Relaxed point defects in Ba3La4O9 (R3)

Each is one defect in a periodic cell, named by the atoms that it adds and removes. Nearby atoms may have rearranged, and its site needn't be the most stable one. Unless it was free, the lattice is the bulk crystal's, which may come from another functional.

One interstitial H atom (Ba9HLa12O27, charge +1), loosely relaxed in r2SCAN:
49
Lattice="-3.1822 -1.8373 -9.0244 -9.5467 5.5118 0 0 11.0236 0" pbc="T T T"
Ba -9.555 9.197 -8.926
O -11.424 12.347 -8.389
O -9.149 3.583 -8.284
O -5.129 5.847 -8.285
O -12.113 9.117 -8.221
O -5.013 1.531 -8.131
O -11.585 5.955 -8.067
O -8.157 7.092 -8.092
O -5.605 9.066 -8.061
O -8.379 11.466 -7.987
La -9.546 5.54 -7.046
La -3.224 5.486 -6.974
La -6.296 11.012 -7.015
La -9.691 12.942 -6.525
La -3.168 1.843 -6.353
La -6.352 7.327 -6.34
O -8.936 3.776 -5.342
O -2.117 7.007 -5.344
O -5.1 1.308 -5.116
O -2.521 3.739 -5.094
O -5.012 5.845 -5.124
O -8.262 6.874 -5.077
O -5.958 9.246 -5.059
O -1.833 0.431 -5.044
O -8.286 11.604 -4.95
Ba -6.351 3.654 -4.433
Ba -3.195 9.217 -4.361
Ba -9.457 9.118 -4.309
H -8.308 12.302 -4.279
La -9.511 5.376 -3.577
La -3.108 5.567 -3.563
La -6.25 10.979 -3.429
Ba -3.034 1.877 -2.623
Ba -6.391 7.278 -2.512
O -4.457 4.082 -2.261
O -9.985 7.344 -2.255
O -7.045 12.872 -2.294
O -7.608 5.006 -2.232
O -3.771 7.429 -2.228
O -1.347 5.062 -2.069
O -7.612 9.586 -2.087
O -1.29 9.592 -2.106
O -4.402 10.735 -2.087
Ba -9.578 12.838 -1.604
La -6.312 3.609 -0.889
La -9.531 9.136 -0.76
La -3.188 9.225 -0.749
Ba -9.458 5.502 -0.006
Ba -3.253 5.461 -0.006

One interstitial H atom (Ba9HLa12O27, charge -1), loosely relaxed in r2SCAN:
49
Lattice="-3.1822 -1.8373 -9.0244 -9.5467 5.5118 0 0 11.0236 0" pbc="T T T"
Ba -12.693 3.668 -9.005
Ba -6.425 3.795 -8.926
O -9.054 3.564 -8.186
O -5.054 6.062 -8.212
O -8.211 7.076 -8.167
O -5.042 1.61 -8.113
O -11.586 5.922 -8.088
O -12.05 9.084 -8.071
O -5.695 9.138 -8.134
O -8.367 11.443 -8.148
O -11.363 12.536 -8.119
La -9.486 5.499 -7.004
La -3.175 5.533 -7.004
La -6.372 11.043 -7.04
H -7.069 4.868 -6.666
La -6.377 7.286 -6.387
La -9.567 12.873 -6.391
La -3.186 1.839 -6.348
O -5.132 1.408 -5.091
O -1.908 6.851 -5.097
O -8.333 6.964 -5.075
O -5.818 9.216 -5.056
O -8.2 11.444 -5.116
O -1.917 0.425 -4.997
O -9.127 3.685 -5.009
O -2.645 3.693 -5.005
O -4.953 6.009 -5.042
Ba -6.41 3.744 -4.443
Ba -9.556 9.237 -4.365
Ba -3.199 9.168 -4.389
La -6.38 11.039 -3.564
La -3.177 5.516 -3.488
La -9.579 5.564 -3.543
Ba -3.192 1.855 -2.605
Ba -6.357 7.376 -2.58
Ba -9.568 12.923 -2.584
O -4.501 4.084 -2.16
O -7.653 5.104 -2.205
O -1.22 5.121 -2.195
O -3.756 7.409 -2.152
O -7.682 9.583 -2.156
O -1.333 9.642 -2.172
O -4.468 10.624 -2.21
O -10.155 7.401 -2.133
O -7.003 12.847 -2.14
La -6.37 3.672 -0.82
La -9.57 9.212 -0.75
La -3.177 9.256 -0.776
Ba -6.392 11.041 -0.01

One interstitial H atom (Ba9HLa12O27, atomic moments summing to 0.3 μB), loosely relaxed in r2SCAN:
49
Lattice="-3.1822 -1.8373 -9.0244 -9.5467 5.5118 0 0 11.0236 0" pbc="T T T"
Ba -12.624 3.633 -9.016
Ba -6.459 3.6 -9.012
Ba -9.517 9.221 -8.827
O -11.387 12.29 -8.391
O -9.226 3.602 -8.294
O -5.111 5.827 -8.294
O -12.152 9.106 -8.263
O -5.015 1.542 -8.103
O -11.608 5.939 -8.068
O -8.119 6.974 -8.146
O -8.245 11.654 -8.128
O -5.614 9.063 -8.048
La -9.562 5.542 -7.037
La -3.218 5.459 -6.974
La -6.312 11.012 -6.993
La -9.671 12.915 -6.544
La -3.174 1.839 -6.362
La -6.384 7.358 -6.334
O -8.919 3.764 -5.354
O -2.106 7.008 -5.352
O -5.092 1.288 -5.094
O -5.02 5.876 -5.136
O -1.832 0.442 -5.034
O -2.656 3.719 -5.039
O -8.214 6.831 -5.005
O -5.903 9.227 -4.989
O -8.233 11.641 -4.943
Ba -6.327 3.654 -4.456
Ba -9.483 9.108 -4.356
Ba -3.204 9.219 -4.384
H -8.222 12.357 -4.292
La -9.524 5.361 -3.57
La -3.129 5.597 -3.564
La -6.239 10.974 -3.378
Ba -3.055 1.93 -2.638
Ba -6.404 7.29 -2.552
O -7.059 12.92 -2.364
O -4.49 4.146 -2.268
O -3.786 7.457 -2.253
O -7.633 5.042 -2.223
O -10.038 7.278 -2.189
O -1.389 5.04 -2.064
O -1.256 9.53 -2.104
O -7.638 9.587 -2.086
O -4.353 10.754 -2.084
Ba -9.576 12.786 -1.573
La -6.329 3.626 -0.913
La -9.547 9.118 -0.769
La -3.165 9.206 -0.752

Ca in place of one La atom (Ba9CaLa11O27, charge -1), loosely relaxed in r2SCAN:
48
Lattice="-3.1822 -1.8373 -9.0244 -9.5467 5.5118 0 0 11.0236 0" pbc="T T T"
O -5.709 9.089 -8.153
O -5.028 1.543 -8.15
O -11.561 5.92 -8.058
O -5.188 5.921 -8.145
O -12.068 9.085 -8.114
O -8.37 11.397 -8.124
O -11.371 12.547 -8.146
O -8.863 3.553 -8.048
O -8.203 7.072 -8.027
La -3.18 5.52 -7.039
La -6.355 11.01 -7.038
La -9.556 5.5 -6.881
La -3.19 1.857 -6.353
La -6.344 7.344 -6.353
La -9.572 12.844 -6.351
O -5.12 1.407 -5.088
O -2.55 3.738 -5.087
O -5.017 5.842 -5.113
O -1.987 6.934 -5.114
O -5.775 9.24 -5.095
O -8.21 11.405 -5.089
O -1.773 0.547 -5.032
O -9.137 3.68 -5.01
O -8.175 6.765 -5.017
Ba -9.514 9.052 -4.35
Ba -3.077 9.274 -4.357
Ba -6.502 3.726 -4.345
La -3.177 5.51 -3.553
La -6.372 11.022 -3.55
Ca -9.547 5.502 -3.528
Ba -3.084 1.806 -2.589
Ba -6.441 7.28 -2.625
Ba -9.565 12.964 -2.591
O -4.479 4.058 -2.17
O -7.679 5.01 -2.164
O -1.261 5.112 -2.178
O -10.036 7.378 -2.183
O -3.807 7.366 -2.176
O -7.645 9.558 -2.151
O -1.383 9.659 -2.177
O -4.465 10.642 -2.164
O -6.981 12.874 -2.167
La -6.352 3.655 -0.777
La -9.542 9.188 -0.78
La -3.207 9.193 -0.786
Ba -9.54 5.52 -0.123
Ba -3.187 5.521 -0.023
Ba -6.364 11.008 -0.002

Ca in place of one La atom (Ba9CaLa11O27, charge +1), loosely relaxed in r2SCAN:
48
Lattice="-3.1822 -1.8373 -9.0244 -9.5467 5.5118 0 0 11.0236 0" pbc="T T T"
Ba -6.235 3.722 -9.019
Ba -9.546 9.203 -8.934
O -11.513 5.967 -8.216
O -5.126 5.977 -8.185
O -8.085 7.113 -8.169
O -11.401 12.609 -8.207
O -4.95 1.547 -8.104
O -12.108 9.079 -8.081
O -5.644 9.127 -8.112
O -8.708 3.549 -7.928
O -8.532 11.361 -7.704
La -9.488 5.599 -7.178
La -3.157 5.576 -7.053
La -6.323 11.015 -7
La -3.143 1.798 -6.46
La -6.379 7.319 -6.418
La -9.611 12.964 -6.284
O -10.454 4.234 -5.328
O -11.201 5.546 -5.199
O -8.275 6.576 -5.194
O -1.954 6.734 -5.181
O -6.445 9.317 -5.156
O -4.89 1.102 -5.107
O -4.95 5.96 -5.087
O -2.521 3.419 -4.889
O -8.069 12.595 -4.629
Ba -9.367 8.995 -4.403
Ba -6.257 3.623 -4.277
Ba -3.272 9.047 -4.341
La -3.079 5.419 -3.529
Ca -9.484 5.467 -3.503
La -6.392 11.108 -3.478
Ba -3.075 1.745 -2.65
Ba -6.41 7.265 -2.666
O -9.987 7.381 -2.354
O -7.595 4.894 -2.262
O -4.441 3.981 -2.164
O -3.795 7.334 -2.214
O -7.688 9.574 -2.234
O -1.329 9.657 -2.219
O -4.48 10.548 -2.243
Ba -9.418 12.965 -2.211
O -1.235 5.188 -2.089
O -6.765 12.8 -1.842
La -9.517 9.172 -0.85
La -3.159 9.201 -0.84
La -6.278 3.698 -0.69
Ba -9.555 5.526 -0.124

Ca in place of one La atom (Ba9CaLa11O27, atomic moments summing to 0.9 μB), loosely relaxed in r2SCAN:
48
Lattice="-3.1822 -1.8373 -9.0244 -9.5467 5.5118 0 0 11.0236 0" pbc="T T T"
Ba -3.262 9.208 -8.979
O -8.36 7.026 -8.493
O -9.011 3.589 -8.29
O -11.423 5.952 -8.154
O -8.255 11.561 -8.242
O -4.891 1.407 -8.11
O -5.765 8.93 -8.11
O -12.086 9.11 -8.115
O -11.376 12.527 -8.093
O -6.561 5.719 -7.867
La -6.309 10.966 -7.058
La -9.398 5.492 -7.032
La -2.983 5.457 -6.85
La -9.458 12.862 -6.429
La -3.13 1.787 -6.321
La -6.387 7.459 -6.255
O -4.804 5.963 -5.359
O -8.441 6.994 -5.264
O -8.108 11.343 -5.254
O -5.596 9.393 -5.185
O -5.085 1.518 -5.069
O -8.925 3.74 -5.15
O -2.569 3.752 -5.115
O -11.269 12.234 -5.06
O -1.905 0.397 -4.921
Ba -6.304 3.767 -4.463
Ba -9.546 9.24 -4.337
Ba -3.136 9.136 -4.238
La -6.308 11.032 -3.591
La -9.505 5.546 -3.523
La -3.216 5.529 -3.476
Ba -9.598 12.85 -2.641
Ba -3.16 1.784 -2.543
O -7.011 12.899 -2.26
O -4.528 4.06 -2.201
O -7.555 5.195 -2.238
O -3.678 7.376 -2.179
O -7.668 9.662 -2.159
O -4.459 10.579 -2.189
O -1.325 5.059 -2.133
O -10.083 7.363 -2.124
O -1.213 9.6 -2.061
Ba -6.257 7.458 -1.699
La -6.458 3.661 -0.855
Ca -3.214 9.21 -0.777
La -9.513 9.209 -0.744
Ba -6.29 11.104 -0.057
Ba -3.263 5.284 0
